Relaxed crystal structures

Na2ZnSi2O6 (Fdd2), relaxed in r2SCAN:
{"group": "Fdd2", "cell": {"a": 21.391, "b": 7.111, "c": 7.393}, "sites": [["Na", "16b", 0.0775, 0.2677, 0.264], ["Zn", "8a", 0, 0, 0.038], ["Si", "16b", 0.0832, 0.7857, 0.3119], ["O", "16b", 0.0784, 0.9527, 0.1662], ["O", "16b", 0.0177, 0.7226, 0.3965], ["O", "16b", 0.1316, 0.8463, 0.4783]]}

K2Zn(SO3)2 (R-3m), relaxed in r2SCAN:
{"group": "R-3m", "cell": {"a": 5.477, "c": 24.841}, "sites": [["K", "6c", 0, 0, 0.2747], ["Zn", "3a", 0, 0, 0], ["S", "6c", 0, 0, 0.4062], ["O", "18h", 0.1845, 0.369, 0.0484]]}

K2Zn(SO3)2 (R-3m), relaxed in r2SCAN:
{"group": "R-3m", "cell": {"a": 5.319, "c": 18.311}, "sites": [["K", "6c", 0, 0, 0.2008], ["Zn", "3a", 0, 0, 0], ["S", "6c", 0, 0, 0.3735], ["O", "18h", 0.1802, 0.3604, 0.0739]]}

ZnS2O6F2 (I-4), relaxed in r2SCAN:
{"group": "I-4", "cell": {"a": 8.55, "c": 9.801}, "sites": [["Zn", "2a", 0, 0, 0], ["Zn", "2c", 0, 0.5, 0.25], ["S", "8g", 0.2089, 0.2326, 0.1741], ["O", "8g", 0.1636, 0.0811, 0.1174], ["O", "8g", 0.1063, 0.3586, 0.1245], ["O", "8g", 0.24, 0.2345, 0.3164], ["F", "8g", 0.3661, 0.2668, 0.101]]}

K2ZnSi2O6 (C2221), relaxed in LDA:
{"group": "C222_1", "cell": {"a": 6.119, "b": 9.402, "c": 10.329}, "sites": [["K", "8c", 0.1139, 0.1727, 0.4259], ["Zn", "4b", 0, 0.8036, 0.25], ["Si", "8c", 0.1548, 0.4852, 0.6365], ["O", "4a", 0.4903, 0, 0], ["O", "4b", 0, 0.4466, 0.25], ["O", "8c", 0.1325, 0.0832, 0.8805], ["O", "8c", 0.2071, 0.3214, 0.6661]]}

Cs2Zn(CO3)2 (I-42d), relaxed in r2SCAN:
{"group": "I-42d", "cell": {"a": 10.331, "c": 6.851}, "sites": [["Cs", "8d", 0.5141, 0.25, 0.125], ["Zn", "4a", 0, 0, 0], ["C", "8d", 0.919, 0.25, 0.125], ["O", "8d", 0.7986, 0.25, 0.125], ["O", "16e", -0.0141, 0.1467, 0.1758]]}

K2ZnP2O6 (P-421m), relaxed in r2SCAN:
{"group": "P-42_1m", "cell": {"a": 7.528, "c": 5.77}, "sites": [["K", "4e", 0.3217, 0.1783, 0.4732], ["Zn", "2a", 0, 0, 0], ["P", "4e", 0.1066, 0.3934, 0.0325], ["O", "4e", 0.1356, 0.3644, 0.7768], ["O", "8f", 0.039, 0.2267, 0.1637]]}

Rb2ZnSi2O6 (C2221), relaxed in r2SCAN:
{"group": "C222_1", "cell": {"a": 6.57, "b": 9.621, "c": 10.51}, "sites": [["Rb", "8c", 0.1108, 0.1718, 0.4212], ["Zn", "4b", 0, 0.8118, 0.25], ["Si", "8c", 0.1493, 0.4788, 0.6381], ["O", "4a", 0.4745, 0, 0], ["O", "4b", 0, 0.4573, 0.25], ["O", "8c", 0.1466, 0.0707, 0.8679], ["O", "8c", 0.1867, 0.3156, 0.6619]]}

Cs2ZnTi2O6 (C2221), relaxed in r2SCAN:
{"group": "C222_1", "cell": {"a": 7.025, "b": 9.994, "c": 11.665}, "sites": [["Cs", "8c", 0.1179, 0.1735, 0.4232], ["Zn", "4b", 0, 0.8164, 0.25], ["Ti", "8c", 0.1514, 0.4804, 0.6409], ["O", "4a", 0.471, 0, 0], ["O", "4b", 0, 0.4411, 0.25], ["O", "8c", 0.1264, 0.0683, 0.8616], ["O", "8c", 0.1792, 0.3071, 0.6723]]}
